Relaxed structures from a DFT study of the bcc Mo(110) / Nb-terminated A15 Nb3Al(001) junction

They can include metastable forms and reference structures, such as a clean host or a free molecule. Learned potentials proposed many of the starting structures, and made any amorphous part.

The stack (12 Al, 57 Mo and 36 Nb atoms), relaxed in r2SCAN under constraints:
105
Lattice="5.3208 0 0 0 15.4942 0 0 0 33" pbc="T T F"
Mo 0.887 1.291 6.5
Mo 3.547 1.291 6.5
Mo 0 3.874 6.5
Mo 2.66 3.874 6.5
Mo 1.774 6.456 6.5
Mo 4.434 6.456 6.5
Mo 0.887 9.038 6.5
Mo 3.547 9.038 6.5
Mo 0 11.621 6.5
Mo 2.66 11.621 6.5
Mo 1.774 14.203 6.5
Mo 4.434 14.203 6.5
Mo 0 0 8.751
Mo 2.66 0 8.751
Mo 1.774 2.582 8.751
Mo 4.434 2.582 8.751
Mo 0.887 5.165 8.751
Mo 3.547 5.165 8.751
Mo 0 7.747 8.751
Mo 2.66 7.747 8.751
Mo 1.774 10.329 8.751
Mo 4.434 10.329 8.751
Mo 0.887 12.912 8.751
Mo 3.547 12.912 8.751
Mo 0.89 1.29 10.979
Mo 3.547 1.292 10.982
Mo 0.022 3.865 11.005
Mo 2.673 3.878 11.003
Mo 1.789 6.454 10.996
Mo 4.451 6.454 10.999
Mo 0.89 9.03 11.015
Mo 3.54 9.047 11.016
Mo 2.643 11.622 10.994
Mo 5.303 11.623 11
Mo 1.762 14.201 11.009
Mo 4.417 14.207 10.999
Mo 2.624 0.013 13.215
Mo 5.282 0.027 13.24
Mo 1.827 2.556 13.232
Mo 4.478 2.563 13.229
Mo 3.608 5.159 13.239
Mo 0.014 7.73 13.246
Mo 4.41 10.347 13.245
Mo 0.827 12.918 13.236
Mo 0.918 5.169 13.259
Mo 2.703 7.726 13.252
Mo 1.721 10.35 13.252
Mo 3.514 12.907 13.262
Mo 0.192 3.852 15.447
Mo 2.842 3.904 15.447
Mo 1.868 6.45 15.409
Mo 0.878 9.015 15.429
Mo 3.529 9.054 15.429
Mo 2.542 11.618 15.409
Mo 4.242 14.199 15.446
Mo 0.917 1.278 15.544
Mo 1.59 14.191 15.452
Nb 3.59 1.311 15.611
Nb 4.541 6.453 15.949
Nb 5.195 11.622 15.936
Nb 1.913 2.584 17.827
Nb 2.191 7.725 17.822
Al 4.852 9.018 17.827
Nb 2.188 10.319 17.819
Al 4.466 3.918 17.855
Nb 1.765 5.193 17.854
Nb 2.597 12.854 17.859
Al 5.196 14.116 17.875
Nb 2.408 15.447 17.855
Nb 4.829 1.272 18.921
Nb 4.701 6.472 19.087
Nb 4.998 11.566 19.086
Nb 0.753 3.818 20.312
Nb 3.603 14.227 20.325
Al 2.175 1.275 20.371
Nb 3.403 3.865 20.402
Al 2.084 6.437 20.392
Nb 3.511 8.984 20.359
Nb 0.86 9.052 20.362
Al 2.287 11.601 20.393
Nb 0.955 14.17 20.404
Nb 4.836 1.273 21.571
Nb 4.771 6.436 21.612
Nb 4.918 11.603 21.612
Nb 2.181 2.606 22.903
Al 4.842 3.855 22.903
Nb 2.181 5.103 22.903
Nb 2.181 7.771 22.903
Al 4.842 9.02 22.903
Nb 2.181 10.268 22.903
Nb 2.181 12.936 22.903
Al 4.842 14.184 22.903
Nb 2.181 15.433 22.903
Nb 4.842 1.272 24.22
Nb 4.842 6.437 24.22
Nb 4.842 11.602 24.22
Al 2.181 1.272 25.467
Nb 0.859 3.855 25.467
Nb 3.503 3.855 25.467
Al 2.181 6.437 25.467
Nb 0.859 9.02 25.467
Nb 3.503 9.02 25.467
Al 2.181 11.602 25.467
Nb 0.859 14.184 25.467
Nb 3.503 14.184 25.467

The stack (12 Al, 57 Mo and 36 Nb atoms), relaxed in r2SCAN under constraints:
105
Lattice="5.3208 0 0 0 15.4942 0 0 0 33" pbc="T T F"
Mo 0.887 1.291 6.5
Mo 3.547 1.291 6.5
Mo 0 3.874 6.5
Mo 2.66 3.874 6.5
Mo 1.774 6.456 6.5
Mo 4.434 6.456 6.5
Mo 0.887 9.038 6.5
Mo 3.547 9.038 6.5
Mo 0 11.621 6.5
Mo 2.66 11.621 6.5
Mo 1.774 14.203 6.5
Mo 4.434 14.203 6.5
Mo 0 0 8.751
Mo 2.66 0 8.751
Mo 1.774 2.582 8.751
Mo 4.434 2.582 8.751
Mo 0.887 5.165 8.751
Mo 3.547 5.165 8.751
Mo 0 7.747 8.751
Mo 2.66 7.747 8.751
Mo 1.774 10.329 8.751
Mo 4.434 10.329 8.751
Mo 0.887 12.912 8.751
Mo 3.547 12.912 8.751
Mo 0.88 1.291 10.969
Mo 3.555 1.292 10.969
Mo 0.021 3.868 10.998
Mo 2.69 3.877 11.002
Mo 1.797 6.451 11.003
Mo 4.457 6.456 11.005
Mo 0.892 9.033 11.022
Mo 3.543 9.044 11.022
Mo 2.637 11.626 11.003
Mo 5.298 11.621 11.005
Mo 1.744 14.199 11.002
Mo 4.413 14.208 10.998
Mo 1.813 2.586 13.15
Mo 3.659 5.163 13.243
Mo 0.775 12.914 13.243
Mo 2.621 15.49 13.15
Mo 5.286 0.05 13.272
Mo 4.469 2.532 13.273
Mo 0.959 5.178 13.267
Mo 0.03 7.733 13.256
Mo 2.717 7.73 13.256
Mo 1.717 10.346 13.256
Mo 4.404 10.343 13.256
Mo 3.475 12.899 13.267
Mo 2.216 1.291 15.426
Mo 0.416 3.84 15.439
Mo 1.936 6.464 15.408
Mo 0.89 9.009 15.446
Mo 3.544 9.067 15.446
Mo 2.497 11.612 15.408
Mo 4.017 14.236 15.439
Mo 3.063 3.875 15.47
Mo 1.37 14.201 15.47
Nb 4.618 6.447 15.987
Nb 5.136 11.628 15.988
Nb 4.876 1.291 16.133
Nb 2.401 0 17.832
Nb 2.031 2.58 17.832
Nb 1.903 5.189 17.825
Nb 2.231 7.744 17.827
Nb 2.202 10.33 17.827
Nb 2.53 12.885 17.825
Al 4.619 3.888 17.868
Al 4.877 9.036 17.853
Al 5.135 14.185 17.868
Nb 4.876 1.29 19.094
Nb 4.774 6.461 19.095
Nb 4.98 11.613 19.095
Nb 0.842 3.851 20.348
Nb 3.59 14.223 20.348
Al 2.216 1.29 20.391
Nb 3.471 3.897 20.425
Al 2.143 6.457 20.391
Nb 3.536 9.013 20.382
Nb 0.897 9.06 20.383
Al 2.29 11.617 20.391
Nb 0.962 14.175 20.425
Nb 4.876 1.29 21.621
Nb 4.822 6.455 21.621
Nb 4.931 11.618 21.621
Nb 2.216 2.624 22.921
Al 4.876 3.872 22.921
Nb 2.216 5.12 22.921
Nb 2.216 7.788 22.921
Al 4.876 9.037 22.921
Nb 2.216 10.285 22.921
Nb 2.216 12.953 22.921
Al 4.876 14.201 22.921
Nb 2.216 15.45 22.921
Nb 4.876 1.29 24.238
Nb 4.876 6.454 24.238
Nb 4.876 11.619 24.238
Al 2.216 1.29 25.485
Nb 0.894 3.872 25.485
Nb 3.538 3.872 25.485
Al 2.216 6.454 25.485
Nb 0.894 9.037 25.485
Nb 3.538 9.037 25.485
Al 2.216 11.619 25.485
Nb 0.894 14.201 25.485
Nb 3.538 14.201 25.485

The stack (12 Al, 57 Mo and 36 Nb atoms), relaxed in r2SCAN under constraints:
105
Lattice="5.3208 0 0 0 15.4942 0 0 0 33" pbc="T T F"
Mo 0.887 1.291 6.5
Mo 3.547 1.291 6.5
Mo 0 3.874 6.5
Mo 2.66 3.874 6.5
Mo 1.774 6.456 6.5
Mo 4.434 6.456 6.5
Mo 0.887 9.038 6.5
Mo 3.547 9.038 6.5
Mo 0 11.621 6.5
Mo 2.66 11.621 6.5
Mo 1.774 14.203 6.5
Mo 4.434 14.203 6.5
Mo 0 0 8.751
Mo 2.66 0 8.751
Mo 1.774 2.582 8.751
Mo 4.434 2.582 8.751
Mo 0.887 5.165 8.751
Mo 3.547 5.165 8.751
Mo 0 7.747 8.751
Mo 2.66 7.747 8.751
Mo 1.774 10.329 8.751
Mo 4.434 10.329 8.751
Mo 0.887 12.912 8.751
Mo 3.547 12.912 8.751
Mo 0.897 1.289 10.987
Mo 3.555 1.294 10.984
Mo 0.013 3.866 11.009
Mo 2.671 3.876 11.017
Mo 1.774 6.456 10.998
Mo 4.434 6.456 11.007
Mo 0.878 9.036 11.017
Mo 3.533 9.046 11.01
Mo 2.651 11.622 10.988
Mo 5.313 11.617 10.984
Mo 1.773 14.203 10.986
Mo 4.433 14.203 10.997
Mo 2.668 0 13.231
Mo 5.278 0.03 13.241
Mo 1.844 2.591 13.203
Mo 3.586 5.171 13.246
Mo 5.285 7.741 13.247
Mo 1.7 10.324 13.211
Mo 0.877 12.91 13.228
Mo 3.591 12.881 13.239
Mo 4.497 2.55 13.27
Mo 0.893 5.18 13.266
Mo 2.657 7.732 13.266
Mo 4.373 10.358 13.265
Mo 1.34 1.293 15.41
Mo 0.145 3.869 15.446
Mo 2.8 3.903 15.448
Mo 1.776 6.457 15.407
Mo 0.753 9.008 15.449
Mo 3.408 9.045 15.447
Mo 2.248 11.622 15.41
Mo 0.48 14.173 15.517
Mo 3.103 14.238 15.517
Nb 4.053 1.284 16.003
Nb 4.437 6.455 15.955
Nb 4.859 11.626 15.982
Nb 1.771 0.009 17.85
Nb 1.632 2.579 17.823
Nb 1.584 5.18 17.827
Nb 1.976 7.729 17.83
Nb 1.922 10.329 17.82
Al 4.254 3.876 17.853
Al 4.624 9.027 17.854
Nb 1.793 12.901 17.851
Al 4.445 14.201 17.888
Nb 4.357 1.294 19.087
Nb 4.44 6.452 19.095
Nb 4.527 11.613 19.084
Al 1.723 1.292 20.392
Nb 0.413 3.889 20.353
Nb 3.047 3.858 20.404
Al 1.78 6.453 20.39
Nb 0.514 9.049 20.402
Nb 3.149 9.016 20.353
Al 1.84 11.613 20.391
Nb 0.461 14.174 20.382
Nb 3.102 14.224 20.382
Nb 4.394 1.289 21.612
Nb 4.441 6.453 21.618
Nb 4.49 11.616 21.61
Nb 1.781 2.622 22.917
Al 4.441 3.871 22.917
Nb 1.781 5.119 22.917
Nb 1.781 7.787 22.917
Al 4.441 9.035 22.917
Nb 1.781 10.284 22.917
Nb 1.781 12.952 22.917
Al 4.441 14.2 22.917
Nb 1.781 15.448 22.917
Nb 4.441 1.288 24.233
Nb 4.441 6.453 24.233
Nb 4.441 11.618 24.233
Al 1.781 1.288 25.481
Nb 0.459 3.871 25.481
Nb 3.103 3.871 25.481
Al 1.781 6.453 25.481
Nb 0.459 9.035 25.481
Nb 3.103 9.035 25.481
Al 1.781 11.618 25.481
Nb 0.459 14.2 25.481
Nb 3.103 14.2 25.481

The stack (12 Al, 57 Mo and 36 Nb atoms), relaxed in r2SCAN under constraints:
105
Lattice="5.3208 0 0 0 15.4942 0 0 0 33" pbc="T T F"
Mo 0.887 1.291 6.5
Mo 3.547 1.291 6.5
Mo 0 3.874 6.5
Mo 2.66 3.874 6.5
Mo 1.774 6.456 6.5
Mo 4.434 6.456 6.5
Mo 0.887 9.038 6.5
Mo 3.547 9.038 6.5
Mo 0 11.621 6.5
Mo 2.66 11.621 6.5
Mo 1.774 14.203 6.5
Mo 4.434 14.203 6.5
Mo 0 0 8.751
Mo 2.66 0 8.751
Mo 1.774 2.582 8.751
Mo 4.434 2.582 8.751
Mo 0.887 5.165 8.751
Mo 3.547 5.165 8.751
Mo 0 7.747 8.751
Mo 2.66 7.747 8.751
Mo 1.774 10.329 8.751
Mo 4.434 10.329 8.751
Mo 0.887 12.912 8.751
Mo 3.547 12.912 8.751
Mo 0.87 1.293 10.998
Mo 3.531 1.292 10.994
Mo 2.647 3.875 11.003
Mo 5.305 3.875 11.003
Mo 1.776 6.455 10.98
Mo 4.434 6.458 10.981
Mo 0.908 9.031 11.004
Mo 3.559 9.043 11.004
Mo 0.016 11.621 11.001
Mo 2.675 11.618 10.994
Mo 1.777 14.197 11.02
Mo 4.429 14.209 11.009
Mo 2.613 0.009 13.232
Mo 1.716 2.586 13.245
Mo 4.401 2.585 13.245
Mo 0.849 5.194 13.238
Mo 3.513 5.178 13.218
Mo 0.041 7.729 13.23
Mo 2.712 7.721 13.233
Mo 4.49 10.325 13.238
Mo 0.899 12.893 13.245
Mo 5.301 0.02 13.256
Mo 1.802 10.335 13.259
Mo 3.587 12.894 13.258
Nb 3.446 1.286 15.442
Mo 5.135 3.849 15.45
Mo 1.07 9.019 15.445
Mo 3.72 9.066 15.448
Mo 2.741 11.608 15.407
Mo 1.757 14.203 15.442
Mo 4.406 14.195 15.433
Mo 2.486 3.879 15.457
Mo 1.801 6.438 15.539
Nb 4.476 6.478 15.611
Mo 0.785 1.299 15.909
Nb 0.098 11.623 15.941
Nb 2.783 7.746 17.825
Nb 3.051 12.882 17.818
Al 0.384 14.177 17.829
Nb 3.459 2.546 17.903
Al 0.759 3.787 17.874
Nb 3.29 5.126 17.853
Al 0.016 9.078 17.853
Nb 2.635 10.353 17.856
Nb 3.029 15.462 17.856
Nb 0.382 6.436 18.93
Nb 0.534 1.238 19.049
Nb 0.243 11.63 19.09
Nb 4.47 3.886 20.325
Nb 1.619 8.982 20.316
Al 3.138 1.269 20.4
Nb 1.82 3.84 20.406
Al 3.043 6.438 20.374
Nb 4.27 9.029 20.401
Al 2.947 11.602 20.394
Nb 1.718 14.22 20.355
Nb 4.37 14.155 20.361
Nb 0.455 1.273 21.611
Nb 0.383 6.437 21.574
Nb 0.315 11.598 21.613
Nb 3.043 2.606 22.904
Al 0.383 3.854 22.904
Nb 3.043 5.102 22.904
Nb 3.043 7.77 22.904
Al 0.383 9.019 22.904
Nb 3.043 10.267 22.904
Nb 3.043 12.935 22.904
Al 0.383 14.183 22.904
Nb 3.043 15.432 22.904
Nb 0.383 1.272 24.22
Nb 0.383 6.436 24.22
Nb 0.383 11.601 24.22
Al 3.043 1.272 25.468
Nb 1.721 3.854 25.468
Nb 4.365 3.854 25.468
Al 3.043 6.436 25.468
Nb 1.721 9.019 25.468
Nb 4.365 9.019 25.468
Al 3.043 11.601 25.468
Nb 1.721 14.183 25.468
Nb 4.365 14.183 25.468

The stack (12 Al, 57 Mo and 36 Nb atoms), relaxed in r2SCAN under constraints:
105
Lattice="5.3208 0 0 0 15.4942 0 0 0 33" pbc="T T F"
Mo 0.887 1.291 6.5
Mo 3.547 1.291 6.5
Mo 0 3.874 6.5
Mo 2.66 3.874 6.5
Mo 1.774 6.456 6.5
Mo 4.434 6.456 6.5
Mo 0.887 9.038 6.5
Mo 3.547 9.038 6.5
Mo 0 11.621 6.5
Mo 2.66 11.621 6.5
Mo 1.774 14.203 6.5
Mo 4.434 14.203 6.5
Mo 0 0 8.751
Mo 2.66 0 8.751
Mo 1.774 2.582 8.751
Mo 4.434 2.582 8.751
Mo 0.887 5.165 8.751
Mo 3.547 5.165 8.751
Mo 0 7.747 8.751
Mo 2.66 7.747 8.751
Mo 1.774 10.329 8.751
Mo 4.434 10.329 8.751
Mo 0.887 12.912 8.751
Mo 3.547 12.912 8.751
Mo 0.863 1.291 11.008
Mo 3.525 1.295 11.005
Mo 2.627 3.868 11.001
Mo 5.301 3.877 10.996
Mo 1.76 6.456 10.967
Mo 4.448 6.455 10.967
Mo 0.906 9.035 10.996
Mo 3.58 9.043 11.001
Mo 0.024 11.62 11.008
Mo 2.683 11.617 11.005
Mo 1.778 14.198 11.023
Mo 4.43 14.208 11.023
Mo 3.488 5.139 13.115
Mo 2.72 7.773 13.115
Mo 1.656 2.583 13.243
Mo 4.552 10.329 13.243
Mo 2.603 0.016 13.258
Mo 5.29 0.014 13.261
Mo 4.36 2.57 13.28
Mo 0.838 5.221 13.298
Mo 0.049 7.691 13.298
Mo 1.848 10.341 13.279
Mo 0.918 12.898 13.261
Mo 3.605 12.896 13.258
Mo 3.379 1.28 15.411
Mo 4.897 3.951 15.447
Nb 3.104 6.456 15.42
Mo 1.312 8.96 15.447
Mo 2.829 11.631 15.411
Mo 1.776 14.172 15.45
Mo 4.432 14.233 15.449
Mo 2.252 3.862 15.48
Mo 3.957 9.048 15.48
Nb 0.69 1.309 15.991
Nb 0.197 11.602 15.991
Mo 0.444 6.456 16.253
Nb 3.088 0 17.83
Nb 3.427 2.556 17.817
Nb 2.782 10.353 17.817
Nb 3.121 12.91 17.831
Al 0.704 3.864 17.872
Nb 3.283 5.155 17.867
Nb 2.925 7.754 17.868
Al 0.184 9.045 17.872
Al 0.444 14.201 17.857
Nb 0.545 1.284 19.099
Nb 0.444 6.455 19.064
Nb 0.343 11.625 19.099
Nb 4.479 3.898 20.348
Nb 1.729 9.011 20.348
Al 3.178 1.288 20.393
Nb 1.85 3.845 20.431
Al 3.104 6.454 20.406
Nb 4.358 9.064 20.43
Al 3.03 11.62 20.393
Nb 1.785 14.223 20.386
Nb 4.423 14.18 20.385
Nb 0.498 1.288 21.624
Nb 0.444 6.455 21.629
Nb 0.389 11.621 21.624
Nb 3.104 2.624 22.925
Al 0.443 3.872 22.925
Nb 3.104 5.121 22.925
Nb 3.104 7.788 22.925
Al 0.443 9.037 22.925
Nb 3.104 10.285 22.925
Nb 3.104 12.953 22.925
Al 0.443 14.202 22.925
Nb 3.104 15.45 22.925
Nb 0.443 1.29 24.242
Nb 0.443 6.455 24.242
Nb 0.443 11.619 24.242
Al 3.104 1.29 25.489
Nb 1.782 3.872 25.489
Nb 4.426 3.872 25.489
Al 3.104 6.455 25.489
Nb 1.782 9.037 25.489
Nb 4.426 9.037 25.489
Al 3.104 11.619 25.489
Nb 1.782 14.202 25.489
Nb 4.426 14.202 25.489

One of the parted halves (60 Mo atoms), relaxed in r2SCAN with the first 24 atoms held:
60
Lattice="5.3208 0 0 0 15.4942 0 0 0 33" pbc="T T F"
Mo 0.887 1.291 6.5
Mo 3.547 1.291 6.5
Mo 0 3.874 6.5
Mo 2.66 3.874 6.5
Mo 1.774 6.456 6.5
Mo 4.434 6.456 6.5
Mo 0.887 9.038 6.5
Mo 3.547 9.038 6.5
Mo 0 11.621 6.5
Mo 2.66 11.621 6.5
Mo 1.774 14.203 6.5
Mo 4.434 14.203 6.5
Mo 0 0 8.751
Mo 2.66 0 8.751
Mo 1.774 2.582 8.751
Mo 4.434 2.582 8.751
Mo 0.887 5.165 8.751
Mo 3.547 5.165 8.751
Mo 0 7.747 8.751
Mo 2.66 7.747 8.751
Mo 1.774 10.329 8.751
Mo 4.434 10.329 8.751
Mo 0.887 12.912 8.751
Mo 3.547 12.912 8.751
Mo 0.887 1.291 11
Mo 3.547 1.291 11
Mo 0 3.874 11
Mo 2.661 3.874 11
Mo 1.774 6.456 11
Mo 4.434 6.456 11
Mo 0.887 9.038 11
Mo 3.547 9.038 11
Mo 0 11.62 11
Mo 2.66 11.621 11
Mo 1.773 14.203 11
Mo 4.434 14.203 11
Mo 0 0 13.257
Mo 2.66 0 13.257
Mo 1.774 2.583 13.257
Mo 4.434 2.583 13.257
Mo 0.887 5.165 13.256
Mo 3.548 5.165 13.257
Mo 0 7.748 13.257
Mo 2.661 7.747 13.256
Mo 1.774 10.33 13.256
Mo 4.434 10.33 13.256
Mo 0.887 12.912 13.256
Mo 3.547 12.912 13.257
Mo 0.887 1.292 15.411
Mo 3.547 1.292 15.41
Mo 0 3.874 15.41
Mo 2.661 3.874 15.411
Mo 1.774 6.456 15.41
Mo 4.435 6.456 15.411
Mo 0.887 9.039 15.411
Mo 3.547 9.039 15.41
Mo 2.66 11.621 15.411
Mo 5.32 11.621 15.41
Mo 1.774 14.204 15.41
Mo 4.434 14.204 15.411

One of the parted halves (12 Al and 36 Nb atoms), relaxed in r2SCAN with the first 21 atoms held:
48
Lattice="5.3208 0 0 0 15.4942 0 0 0 33" pbc="T T F"
Nb 2.181 2.606 22.903
Al 4.842 3.855 22.903
Nb 2.181 5.103 22.903
Nb 2.181 7.771 22.903
Al 4.842 9.02 22.903
Nb 2.181 10.268 22.903
Nb 2.181 12.936 22.903
Al 4.842 14.184 22.903
Nb 2.181 15.433 22.903
Nb 4.842 1.272 24.22
Nb 4.842 6.437 24.22
Nb 4.842 11.602 24.22
Al 2.181 1.272 25.467
Nb 0.859 3.855 25.467
Nb 3.503 3.855 25.467
Al 2.181 6.437 25.467
Nb 0.859 9.02 25.467
Nb 3.503 9.02 25.467
Al 2.181 11.602 25.467
Nb 0.859 14.184 25.467
Nb 3.503 14.184 25.467
Nb 4.986 1.273 16.576
Nb 4.68 6.438 16.576
Nb 4.856 11.602 16.575
Al 4.838 3.855 17.748
Al 4.812 9.02 17.748
Al 4.876 14.185 17.75
Nb 2.147 10.35 17.846
Nb 2.218 12.855 17.846
Nb 2.201 0.013 17.851
Nb 2.167 2.529 17.85
Nb 2.19 5.18 17.85
Nb 2.168 7.697 17.852
Nb 4.844 1.271 18.992
Nb 4.843 6.439 18.992
Nb 4.844 11.602 18.992
Nb 0.873 3.841 20.333
Nb 3.487 3.868 20.332
Nb 0.866 9.03 20.331
Nb 3.479 9.01 20.335
Nb 0.884 14.191 20.338
Nb 3.496 14.176 20.329
Al 2.198 1.272 20.373
Al 2.16 6.437 20.373
Al 2.182 11.602 20.372
Nb 4.874 1.273 21.603
Nb 4.798 6.437 21.603
Nb 4.842 11.602 21.603

One of the parted halves (12 Al and 36 Nb atoms, net moment 2.2 μB), relaxed in r2SCAN with the first 21 atoms held:
48
Lattice="5.3208 0 0 0 15.4942 0 0 0 33" pbc="T T F"
Nb 2.181 2.606 22.903
Al 4.842 3.855 22.903
Nb 2.181 5.103 22.903
Nb 2.181 7.771 22.903
Al 4.842 9.02 22.903
Nb 2.181 10.268 22.903
Nb 2.181 12.936 22.903
Al 4.842 14.184 22.903
Nb 2.181 15.433 22.903
Nb 4.842 1.272 24.22
Nb 4.842 6.437 24.22
Nb 4.842 11.602 24.22
Al 2.181 1.272 25.467
Nb 0.859 3.855 25.467
Nb 3.503 3.855 25.467
Al 2.181 6.437 25.467
Nb 0.859 9.02 25.467
Nb 3.503 9.02 25.467
Al 2.181 11.602 25.467
Nb 0.859 14.184 25.467
Nb 3.503 14.184 25.467
Nb 4.854 1.283 16.573
Nb 4.835 6.436 16.574
Nb 4.844 11.605 16.58
Al 4.842 3.859 17.767
Al 4.836 9.025 17.769
Al 4.851 14.187 17.768
Nb 2.188 0.022 17.859
Nb 2.182 2.535 17.862
Nb 2.181 5.183 17.855
Nb 2.179 7.695 17.864
Nb 2.169 10.347 17.855
Nb 2.196 12.864 17.86
Nb 4.845 1.273 19.015
Nb 4.84 6.444 19.014
Nb 4.843 11.605 19.013
Nb 0.875 3.855 20.343
Nb 3.488 3.855 20.343
Nb 0.877 9.024 20.341
Nb 3.485 9.016 20.345
Nb 0.879 14.189 20.346
Nb 3.486 14.182 20.34
Al 2.184 1.274 20.379
Al 2.179 6.436 20.379
Al 2.182 11.602 20.375
Nb 4.845 1.275 21.628
Nb 4.839 6.434 21.628
Nb 4.843 11.602 21.624
